Relaxed structures: Im-3m Na(100) on Pm-3m SrHg(100)

9 cells of Na(100) on 10 of SrHg(100), with [010] along [013]; the film is strained by −0.5% and −0.5% in the plane and +1.2% along its normal. The learned potential PET-MAD placed the film on the substrate, for up to three pairs of terminations. DFT then relaxed up to 6 Å on each side of the interface, with the rest of the substrate held and the rest of the film rigid, and the same atoms of each slab alone.

The interface (Hg30Na54Sr30), relaxed in r2SCAN+rVV10:
114
Lattice="3.9486 11.8459 0 -11.8459 3.9486 0 0 0 35.84" pbc="T T F"
Sr -7.896 3.946 6.968
Sr -3.948 3.946 6.968
Sr 0.001 3.946 6.968
Sr -7.896 7.894 6.968
Sr -3.948 7.894 6.968
Sr 0.001 7.894 6.968
Sr -7.896 11.843 6.968
Sr -3.948 11.843 6.968
Sr 0.001 11.843 6.968
Sr -7.896 15.791 6.968
Hg -5.922 1.975 8.827
Hg -1.974 1.975 8.827
Hg -9.871 5.923 8.827
Hg -5.922 5.923 8.827
Hg -1.974 5.923 8.827
Hg 1.975 5.923 8.827
Hg -5.922 9.872 8.827
Hg -1.974 9.872 8.827
Hg 1.975 9.872 8.827
Hg -5.922 13.82 8.827
Sr -11.845 3.947 10.854
Sr -7.896 3.947 10.854
Sr -3.948 3.947 10.854
Sr 0.001 3.947 10.854
Sr -7.896 7.896 10.854
Sr -3.948 7.896 10.854
Sr 0.001 7.896 10.854
Sr -7.896 11.845 10.854
Sr -3.948 11.844 10.854
Sr 0.001 11.845 10.854
Hg -1.967 1.985 12.816
Hg -9.874 5.94 12.823
Hg -5.92 5.925 12.803
Hg -1.98 5.915 12.812
Hg 1.966 5.922 12.804
Hg -5.916 9.865 12.794
Hg -1.98 9.863 12.805
Hg 1.976 9.869 12.799
Hg -5.917 13.816 12.796
Hg -1.967 13.804 12.804
Sr -11.833 3.945 14.743
Sr -7.876 3.926 14.717
Sr -7.874 7.923 14.736
Sr -0.01 7.907 14.732
Sr -7.902 11.846 14.72
Sr -3.972 11.813 14.725
Sr 0.006 11.834 14.731
Sr -3.969 3.952 14.755
Sr 0.002 3.983 14.792
Sr -3.946 7.875 14.752
Hg -9.799 5.964 16.577
Hg -1.941 1.989 16.654
Hg 1.959 5.997 16.717
Hg -5.988 9.878 16.733
Hg -1.981 9.862 16.699
Hg 2.068 9.885 16.725
Hg -1.997 13.699 16.691
Hg -5.898 13.824 16.696
Hg -2.03 5.833 16.822
Hg -6.023 5.929 16.767
Na -0.051 7.905 18.239
Na -4.086 3.714 18.302
Na -7.915 3.878 18.276
Na -11.617 4.212 18.339
Na -4.097 7.905 18.27
Na -3.909 11.741 18.302
Na 0.139 11.75 18.268
Na -7.812 11.955 18.321
Na -8.157 8.008 18.41
Na 0.075 3.873 18.57
Na -2.496 5.663 20.22
Na -6.361 5.941 20.24
Na 2.443 10.376 20.344
Na -1.997 9.417 20.444
Na -6.014 9.953 20.46
Na -1.626 13.27 20.458
Na -5.418 13.831 20.542
Na 1.808 6.732 20.584
Na -2.145 2.17 21.911
Na -10.142 5.1 21.964
Na -8.574 8.419 22.494
Na -4.58 7.527 22.643
Na -6.181 3.658 22.727
Na -3.593 11.463 22.721
Na -7.574 12.498 22.705
Na -0.721 6.193 22.827
Na 0.338 10.106 22.78
Na 0.47 3.504 24.681
Na -3.479 4.82 24.681
Na -7.428 6.136 24.681
Na 1.786 7.453 24.681
Na -2.163 8.769 24.681
Na -6.111 10.085 24.681
Na 3.102 11.401 24.681
Na -0.847 12.717 24.681
Na -4.795 14.034 24.681
Na -2.171 2.177 26.784
Na -6.12 3.493 26.784
Na -10.068 4.81 26.784
Na -0.855 6.126 26.784
Na -4.804 7.442 26.784
Na -8.752 8.758 26.784
Na 0.461 10.075 26.784
Na -3.487 11.391 26.784
Na -7.436 12.707 26.784
Na 0.463 3.497 28.916
Na -3.485 4.813 28.916
Na -7.434 6.129 28.916
Na 1.78 7.445 28.916
Na -2.169 8.762 28.916
Na -6.118 10.078 28.916
Na 3.096 11.394 28.916
Na -0.853 12.71 28.916
Na -4.801 14.027 28.916

The strained slab of Im-3m Na(100) alone (Na54), relaxed in r2SCAN+rVV10:
54
Lattice="3.9486 11.8459 0 -11.8459 3.9486 0 0 0 24" pbc="T T F"
Na -2.153 2.189 6.702
Na -6.106 3.495 6.707
Na -10.043 4.817 6.696
Na -0.843 6.125 6.706
Na -4.785 7.449 6.706
Na -8.734 8.763 6.7
Na 0.47 10.082 6.7
Na -3.476 11.4 6.701
Na -7.412 12.719 6.698
Na 0.47 3.5 8.879
Na -3.483 4.816 8.881
Na -7.428 6.13 8.882
Na 1.789 7.449 8.87
Na -2.162 8.772 8.876
Na -6.108 10.088 8.882
Na 3.109 11.398 8.874
Na -0.848 12.713 8.887
Na -4.798 14.031 8.888
Na -2.163 2.178 10.967
Na -6.109 3.497 10.971
Na -10.061 4.819 10.972
Na -0.846 6.137 10.962
Na -4.793 7.45 10.965
Na -8.744 8.765 10.962
Na 0.471 10.082 10.961
Na -3.475 11.401 10.972
Na -7.436 12.712 10.973
Na 0.472 3.502 13.07
Na -3.477 4.818 13.07
Na -7.426 6.135 13.07
Na 1.788 7.451 13.07
Na -2.161 8.767 13.07
Na -6.109 10.083 13.07
Na 3.104 11.399 13.07
Na -0.845 12.716 13.07
Na -4.793 14.032 13.07
Na -2.169 2.175 15.172
Na -6.118 3.492 15.172
Na -10.066 4.808 15.172
Na -0.853 6.124 15.172
Na -4.802 7.44 15.172
Na -8.75 8.757 15.172
Na 0.463 10.073 15.172
Na -3.485 11.389 15.172
Na -7.434 12.705 15.172
Na 0.465 3.495 17.305
Na -3.483 4.811 17.305
Na -7.432 6.127 17.305
Na 1.782 7.444 17.305
Na -2.167 8.76 17.305
Na -6.116 10.076 17.305
Na 3.098 11.392 17.305
Na -0.851 12.708 17.305
Na -4.8 14.025 17.305

The interface (Hg30Na54Sr30), relaxed in r2SCAN+rVV10:
114
Lattice="3.9486 11.8459 0 -11.8459 3.9486 0 0 0 38.4" pbc="T T F"
Hg -1.974 1.969 7.566
Hg -9.871 5.918 7.566
Hg -5.923 5.918 7.566
Hg -1.974 5.918 7.566
Hg -9.871 9.866 7.566
Hg -5.923 9.866 7.566
Hg -1.974 9.866 7.566
Hg 1.974 9.866 7.566
Hg -5.923 13.815 7.566
Hg -1.974 13.815 7.566
Sr -7.898 3.946 9.44
Sr -3.949 3.947 9.44
Sr 0 3.946 9.44
Sr -7.898 7.895 9.44
Sr -3.949 7.895 9.44
Sr 0 7.895 9.44
Sr -7.898 11.844 9.44
Sr -3.949 11.844 9.44
Sr 0 11.844 9.44
Sr 3.948 11.844 9.44
Hg -5.922 1.978 11.386
Hg -1.973 1.978 11.386
Hg -9.87 5.926 11.386
Hg -5.922 5.926 11.386
Hg -1.973 5.926 11.386
Hg 1.976 5.926 11.386
Hg -5.922 9.875 11.386
Hg -1.973 9.875 11.386
Hg 1.976 9.875 11.386
Hg -5.922 13.824 11.386
Sr 0.002 0.018 13.316
Sr -7.892 3.966 13.339
Sr -3.963 3.955 13.338
Sr 0.002 3.951 13.323
Sr -7.881 7.896 13.338
Sr -3.952 7.884 13.338
Sr 0.001 7.885 13.317
Sr -7.881 11.848 13.316
Sr -3.947 11.848 13.324
Sr -0.014 11.849 13.316
Hg -5.95 1.99 15.327
Hg -2.014 1.985 15.303
Hg -1.985 5.898 15.326
Hg -9.856 5.951 15.327
Hg -1.982 9.831 15.305
Hg -9.829 9.865 15.304
Hg -5.895 9.859 15.326
Hg 1.975 9.873 15.259
Hg -5.912 13.864 15.305
Hg -5.923 5.924 15.374
Sr -0.066 0.055 17.114
Sr 0.002 3.949 17.132
Sr 0.069 7.845 17.118
Sr -3.949 11.846 17.134
Sr -0.052 11.781 17.112
Sr -7.843 11.914 17.113
Sr -3.988 3.887 17.211
Sr -7.959 3.99 17.215
Sr -3.885 7.856 17.21
Sr -7.855 7.961 17.212
Na -2.438 1.448 20.139
Na -1.462 9.423 20.131
Na -9.398 10.401 20.148
Na -6.462 14.279 20.145
Na -1.842 5.378 20.176
Na -5.917 5.918 20.169
Na -9.997 6.464 20.177
Na -5.383 9.988 20.177
Na -2.512 13.681 20.181
Na 1.959 9.867 21.744
Na -4.382 3.464 22.435
Na -8.37 4.372 22.426
Na -3.465 7.454 22.433
Na -7.463 8.358 22.436
Na -0.473 2.087 22.7
Na 0.479 5.773 22.703
Na -2.106 11.355 22.715
Na -5.788 12.311 22.697
Na -0.614 8.615 24.446
Na -8.631 11.221 24.439
Na 0.736 12.451 24.444
Na -7.282 15.044 24.441
Na -5.923 5.91 24.58
Na -2.06 4.662 24.664
Na -9.785 7.151 24.664
Na -4.683 9.77 24.662
Na -3.224 13.898 24.664
Na -0.659 1.96 26.633
Na -4.608 3.277 26.633
Na -8.557 4.593 26.633
Na 0.657 5.909 26.633
Na -3.292 7.225 26.633
Na -7.24 8.541 26.633
Na 1.973 9.858 26.633
Na -1.976 11.174 26.633
Na -5.924 12.49 26.633
Na -1.984 4.582 28.736
Na -5.933 5.899 28.736
Na -9.881 7.215 28.736
Na -0.668 8.531 28.736
Na -4.616 9.847 28.736
Na -8.565 11.164 28.736
Na 0.648 12.48 28.736
Na -3.3 13.796 28.736
Na -7.249 15.112 28.736
Na -0.666 1.953 30.868
Na -4.614 3.269 30.868
Na -8.563 4.586 30.868
Na 0.65 5.902 30.868
Na -3.298 7.218 30.868
Na -7.247 8.534 30.868
Na 1.967 9.851 30.868
Na -1.982 11.167 30.868
Na -5.931 12.483 30.868
